Relaxed structures: Rb2NiH4

Films of Rb2NiH4 with (100) faces were cut to different thicknesses. Each has the bulk's composition, and bare surfaces. Indices refer to the conventional cell of the ordered crystal (I4/mmm). The in-plane lattice was held at the bulk's, and all atoms relaxed.

Rb2NiH4 (I4/mmm), relaxed in GAM (VASP):
{"group": "I4/mmm", "cell": {"a": 6.071, "c": 7.977}, "sites": [["H", "8h", 0.1811, 0.1811, 0], ["Ni", "2a", 0, 0, 0], ["Rb", "4d", 0, 0.5, 0.25]]}

The (100) surface of Rb2NiH4 (I4/mmm), 5.9 Å film, relaxed in HSE06 (VASP):
14
Lattice="6.0034 0 0 0 7.8248 0 0 0 18.0846" pbc="T T F"
H 1.979 3.912 6.762
H 4.024 3.912 6.762
Rb 0 2.102 7.573
Rb 0 5.723 7.573
Ni 3.002 3.912 7.879
H 1.87 3.912 8.955
H 4.134 3.912 8.955
H 1.132 0 9.13
H 4.871 0 9.13
Ni 0 0 10.205
Rb 3.002 1.81 10.512
Rb 3.002 6.015 10.512
H 1.022 0 11.323
H 4.981 0 11.323

The (100) surface of Rb2NiH4 (I4/mmm), 5.9 Å film, relaxed in PBEsol (VASP):
14
Lattice="5.8621 0 0 0 7.8374 0 0 0 18.0846" pbc="T T F"
H 1.948 3.919 6.787
H 3.915 3.919 6.787
Rb 0 2.104 7.61
Rb 0 5.733 7.61
Ni 2.931 3.919 7.925
H 1.793 3.919 8.976
H 4.069 3.919 8.976
H 1.138 0 9.109
H 4.724 0 9.109
Ni 0 0 10.159
Rb 2.931 1.814 10.474
Rb 2.931 6.023 10.474
H 0.984 0 11.298
H 4.879 0 11.298

The (100) surface of Rb2NiH4 (I4/mmm), 5.9 Å film, relaxed in r2SCAN (VASP):
14
Lattice="5.9282 0 0 0 7.8923 0 0 0 18.0846" pbc="T T F"
H 1.958 3.946 6.769
H 3.971 3.946 6.769
Rb 0 2.116 7.584
Rb 0 5.777 7.584
Ni 2.964 3.946 7.888
H 1.835 3.946 8.95
H 4.093 3.946 8.95
H 1.129 0 9.135
H 4.799 0 9.135
Ni 0 0 10.196
Rb 2.964 1.831 10.501
Rb 2.964 6.062 10.501
H 1.006 0 11.316
H 4.922 0 11.316

The (100) surface of Rb2NiH4 (I4/mmm), 5.9 Å film, relaxed in GAM (VASP):
14
Lattice="6.071 0 0 0 7.9767 0 0 0 18.0846" pbc="T T F"
H 2.009 3.988 6.724
H 4.062 3.988 6.724
Rb 0 2.132 7.546
Rb 0 5.845 7.546
Ni 3.035 3.988 7.859
H 1.881 3.988 8.94
H 4.19 3.988 8.94
H 1.155 0 9.144
H 4.916 0 9.144
Ni 0 0 10.225
Rb 3.035 1.856 10.538
Rb 3.035 6.12 10.538
H 1.027 0 11.36
H 5.044 0 11.36

The (100) surface of Rb2NiH4 (I4/mmm), 8.8 Å film, relaxed in HSE06 (VASP):
21
Lattice="6.0034 0 0 0 7.8248 0 0 0 21.0116" pbc="T T F"
H 1.96 3.912 6.545
H 4.043 3.912 6.545
Rb 0 2.093 7.56
Rb 0 5.732 7.56
Ni 3.002 3.912 7.651
H 1.878 3.912 8.727
H 4.126 3.912 8.727
H 1.079 0 9.408
H 4.924 0 9.408
Ni 0 0 10.506
Rb 3.002 1.956 10.506
Rb 3.002 5.869 10.506
H 1.079 0 11.604
H 4.924 0 11.604
H 1.878 3.912 12.285
H 4.126 3.912 12.285
Ni 3.002 3.912 13.361
Rb 0 2.093 13.451
Rb 0 5.732 13.451
H 1.96 3.912 14.467
H 4.043 3.912 14.467

The (100) surface of Rb2NiH4 (I4/mmm), 8.8 Å film, relaxed in PBEsol (VASP):
21
Lattice="5.8621 0 0 0 7.8374 0 0 0 21.0116" pbc="T T F"
H 1.922 3.919 6.604
H 3.94 3.919 6.604
Rb 0 2.092 7.637
Rb 0 5.746 7.637
Ni 2.931 3.919 7.726
H 1.809 3.919 8.785
H 4.054 3.919 8.785
H 1.073 0 9.417
H 4.79 0 9.417
Ni 0 0 10.506
Rb 2.931 1.96 10.506
Rb 2.931 5.878 10.506
H 1.073 0 11.594
H 4.79 0 11.594
H 1.809 3.919 12.226
H 4.054 3.919 12.226
Ni 2.931 3.919 13.285
Rb 0 2.092 13.375
Rb 0 5.746 13.375
H 1.922 3.919 14.408
H 3.94 3.919 14.408

The (100) surface of Rb2NiH4 (I4/mmm), 8.8 Å film, relaxed in r2SCAN (VASP):
21
Lattice="5.9282 0 0 0 7.8923 0 0 0 21.0116" pbc="T T F"
H 1.936 3.946 6.579
H 3.992 3.946 6.579
Rb 0 2.102 7.594
Rb 0 5.791 7.594
Ni 2.964 3.946 7.686
H 1.847 3.946 8.751
H 4.082 3.946 8.751
H 1.073 0 9.417
H 4.855 0 9.417
Ni 0 0 10.506
Rb 2.964 1.972 10.506
Rb 2.964 5.92 10.506
H 1.073 0 11.595
H 4.855 0 11.595
H 1.847 3.946 12.261
H 4.082 3.946 12.261
Ni 2.964 3.946 13.326
Rb 0 2.102 13.418
Rb 0 5.791 13.418
H 1.936 3.946 14.432
H 3.992 3.946 14.432

The (100) surface of Rb2NiH4 (I4/mmm), 8.8 Å film, relaxed in GAM (VASP):
21
Lattice="6.071 0 0 0 7.9767 0 0 0 21.0116" pbc="T T F"
H 1.986 3.988 6.483
H 4.085 3.988 6.483
Rb 0 2.123 7.508
Rb 0 5.854 7.508
Ni 3.035 3.988 7.604
H 1.89 3.988 8.687
H 4.181 3.988 8.687
H 1.093 0 9.394
H 4.978 0 9.394
Ni 0 0 10.506
Rb 3.035 2 10.506
Rb 3.035 5.977 10.506
H 1.093 0 11.618
H 4.978 0 11.618
H 1.89 3.988 12.324
H 4.181 3.988 12.324
Ni 3.035 3.988 13.408
Rb 0 2.123 13.503
Rb 0 5.854 13.503
H 1.986 3.988 14.528
H 4.085 3.988 14.528

The (100) surface of Rb2NiH4 (I4/mmm), 11.7 Å film, relaxed in HSE06 (VASP):
28
Lattice="6.0034 0 0 0 7.8248 0 0 0 23.9386" pbc="T T F"
H 1.969 3.912 6.59
H 4.034 3.912 6.59
Rb 0 2.098 7.531
Rb 0 5.727 7.531
Ni 3.002 3.912 7.701
H 1.872 3.912 8.775
H 4.131 3.912 8.775
H 1.095 0 9.257
H 4.909 0 9.257
Ni 0 0 10.342
Rb 3.002 1.953 10.524
Rb 3.002 5.872 10.524
H 1.07 0 11.437
H 4.933 0 11.437
H 1.932 3.912 12.501
H 4.072 3.912 12.501
Rb 0 1.959 13.414
Rb 0 5.865 13.414
Ni 3.002 3.912 13.597
H 1.907 3.912 14.682
H 4.096 3.912 14.682
H 1.13 0 15.164
H 4.874 0 15.164
Ni 0 0 16.238
Rb 3.002 1.815 16.408
Rb 3.002 6.01 16.408
H 1.033 0 17.348
H 4.971 0 17.348

The (100) surface of Rb2NiH4 (I4/mmm), 11.7 Å film, relaxed in PBEsol (VASP):
28
Lattice="5.8621 0 0 0 7.8374 0 0 0 23.9386" pbc="T T F"
H 1.932 3.919 6.671
H 3.93 3.919 6.671
Rb 0 2.095 7.626
Rb 0 5.743 7.626
Ni 2.931 3.919 7.801
H 1.801 3.919 8.855
H 4.062 3.919 8.855
H 1.094 0 9.293
H 4.768 0 9.293
Ni 0 0 10.364
Rb 2.931 1.957 10.556
Rb 2.931 5.88 10.556
H 1.058 0 11.457
H 4.805 0 11.457
H 1.874 3.919 12.481
H 3.989 3.919 12.481
Rb 0 1.962 13.383
Rb 0 5.876 13.383
Ni 2.931 3.919 13.574
H 1.837 3.919 14.646
H 4.025 3.919 14.646
H 1.131 0 15.084
H 4.732 0 15.084
Ni 0 0 16.138
Rb 2.931 1.824 16.312
Rb 2.931 6.013 16.312
H 0.999 0 17.267
H 4.863 0 17.267

The (100) surface of Rb2NiH4 (I4/mmm), 11.7 Å film, relaxed in r2SCAN (VASP):
28
Lattice="5.9282 0 0 0 7.8923 0 0 0 23.9386" pbc="T T F"
H 1.945 3.946 6.62
H 3.983 3.946 6.62
Rb 0 2.104 7.562
Rb 0 5.788 7.562
Ni 2.964 3.946 7.733
H 1.84 3.946 8.794
H 4.088 3.946 8.794
H 1.091 0 9.282
H 4.837 0 9.282
Ni 0 0 10.357
Rb 2.964 1.972 10.54
Rb 2.964 5.921 10.54
H 1.062 0 11.447
H 4.866 0 11.447
H 1.902 3.946 12.492
H 4.026 3.946 12.492
Rb 0 1.974 13.399
Rb 0 5.918 13.399
Ni 2.964 3.946 13.581
H 1.873 3.946 14.656
H 4.055 3.946 14.656
H 1.124 0 15.145
H 4.804 0 15.145
Ni 0 0 16.206
Rb 2.964 1.842 16.377
Rb 2.964 6.051 16.377
H 1.019 0 17.318
H 4.909 0 17.318

The (100) surface of Rb2NiH4 (I4/mmm), 11.7 Å film, relaxed in GAM (VASP):
28
Lattice="6.071 0 0 0 7.9767 0 0 0 23.9386" pbc="T T F"
H 1.994 3.988 6.477
H 4.077 3.988 6.477
Rb 0 2.123 7.44
Rb 0 5.853 7.44
Ni 3.035 3.988 7.603
H 1.886 3.988 8.685
H 4.185 3.988 8.685
H 1.107 0 9.228
H 4.964 0 9.228
Ni 0 0 10.329
Rb 3.035 1.998 10.487
Rb 3.035 5.979 10.487
H 1.085 0 11.437
H 4.986 0 11.437
H 1.95 3.988 12.502
H 4.121 3.988 12.502
Rb 0 1.991 13.452
Rb 0 5.986 13.452
Ni 3.035 3.988 13.61
H 1.928 3.988 14.71
H 4.143 3.988 14.71
H 1.15 0 15.253
H 4.921 0 15.253
Ni 0 0 16.336
Rb 3.035 1.865 16.498
Rb 3.035 6.112 16.498
H 1.042 0 17.461
H 5.029 0 17.461

The (100) surface of Rb2NiH4 (I4/mmm), 14.6 Å film, relaxed in HSE06 (VASP):
35
Lattice="6.0034 0 0 0 7.8248 0 0 0 26.8656" pbc="T T F"
H 1.964 3.912 6.518
H 4.039 3.912 6.518
Rb 0 2.095 7.49
Rb 0 5.73 7.49
Ni 3.002 3.912 7.626
H 1.876 3.912 8.702
H 4.128 3.912 8.702
H 1.088 0 9.267
H 4.916 0 9.267
Ni 0 0 10.358
Rb 3.002 1.953 10.461
Rb 3.002 5.872 10.461
H 1.074 0 11.455
H 4.929 0 11.455
H 1.915 3.912 12.35
H 4.088 3.912 12.35
Rb 0 1.958 13.433
Ni 3.002 3.912 13.433
Rb 0 5.867 13.433
H 1.915 3.912 14.516
H 4.088 3.912 14.516
H 1.074 0 15.411
H 4.929 0 15.411
Rb 3.002 1.953 16.405
Rb 3.002 5.872 16.405
Ni 0 0 16.507
H 1.088 0 17.599
H 4.916 0 17.599
H 1.876 3.912 18.164
H 4.128 3.912 18.164
Ni 3.002 3.912 19.24
Rb 0 2.095 19.376
Rb 0 5.73 19.376
H 1.964 3.912 20.348
H 4.039 3.912 20.348

The (100) surface of Rb2NiH4 (I4/mmm), 14.6 Å film, relaxed in PBEsol (VASP):
35
Lattice="5.8621 0 0 0 7.8374 0 0 0 26.8656" pbc="T T F"
H 1.928 3.919 6.633
H 3.934 3.919 6.633
Rb 0 2.093 7.622
Rb 0 5.744 7.622
Ni 2.931 3.919 7.76
H 1.804 3.919 8.816
H 4.058 3.919 8.816
H 1.085 0 9.334
H 4.777 0 9.334
Ni 0 0 10.413
Rb 2.931 1.958 10.523
Rb 2.931 5.879 10.523
H 1.065 0 11.503
H 4.798 0 11.503
H 1.851 3.919 12.357
H 4.011 3.919 12.357
Rb 0 1.957 13.433
Ni 2.931 3.919 13.433
Rb 0 5.88 13.433
H 1.851 3.919 14.509
H 4.011 3.919 14.509
H 1.065 0 15.362
H 4.798 0 15.362
Rb 2.931 1.958 16.343
Rb 2.931 5.879 16.343
Ni 0 0 16.453
H 1.085 0 17.531
H 4.777 0 17.531
H 1.804 3.919 18.05
H 4.058 3.919 18.05
Ni 2.931 3.919 19.106
Rb 0 2.093 19.244
Rb 0 5.744 19.244
H 1.928 3.919 20.232
H 3.934 3.919 20.232

The (100) surface of Rb2NiH4 (I4/mmm), 14.6 Å film, relaxed in r2SCAN (VASP):
35
Lattice="5.9282 0 0 0 7.8923 0 0 0 26.8656" pbc="T T F"
H 1.94 3.946 6.566
H 3.988 3.946 6.566
Rb 0 2.103 7.541
Rb 0 5.789 7.541
Ni 2.964 3.946 7.675
H 1.844 3.946 8.74
H 4.085 3.946 8.74
H 1.084 0 9.299
H 4.844 0 9.299
Ni 0 0 10.381
Rb 2.964 1.971 10.487
Rb 2.964 5.921 10.487
H 1.067 0 11.47
H 4.861 0 11.47
H 1.883 3.946 12.357
H 4.045 3.946 12.357
Rb 0 1.97 13.433
Ni 2.964 3.946 13.433
Rb 0 5.923 13.433
H 1.883 3.946 14.509
H 4.045 3.946 14.509
H 1.067 0 15.395
H 4.861 0 15.395
Rb 2.964 1.971 16.379
Rb 2.964 5.921 16.379
Ni 0 0 16.485
H 1.084 0 17.566
H 4.844 0 17.566
H 1.844 3.946 18.126
H 4.085 3.946 18.126
Ni 2.964 3.946 19.19
Rb 0 2.103 19.325
Rb 0 5.789 19.325
H 1.94 3.946 20.299
H 3.988 3.946 20.299

The (100) surface of Rb2NiH4 (I4/mmm), 14.6 Å film, relaxed in GAM (VASP):
35
Lattice="6.071 0 0 0 7.9767 0 0 0 26.8656" pbc="T T F"
H 1.99 3.988 6.385
H 4.081 3.988 6.385
Rb 0 2.124 7.374
Rb 0 5.853 7.374
Ni 3.035 3.988 7.509
H 1.888 3.988 8.595
H 4.183 3.988 8.595
H 1.102 0 9.195
H 4.969 0 9.195
Ni 0 0 10.302
Rb 3.035 1.998 10.401
Rb 3.035 5.979 10.401
H 1.088 0 11.414
H 4.983 0 11.414
H 1.934 3.988 12.335
H 4.137 3.988 12.335
Rb 0 1.991 13.433
Ni 3.035 3.988 13.433
Rb 0 5.986 13.433
H 1.934 3.988 14.531
H 4.137 3.988 14.531
H 1.088 0 15.452
H 4.983 0 15.452
Rb 3.035 1.998 16.464
Rb 3.035 5.979 16.464
Ni 0 0 16.564
H 1.102 0 17.67
H 4.969 0 17.67
H 1.888 3.988 18.271
H 4.183 3.988 18.271
Ni 3.035 3.988 19.357
Rb 0 2.124 19.492
Rb 0 5.853 19.492
H 1.99 3.988 20.48
H 4.081 3.988 20.48
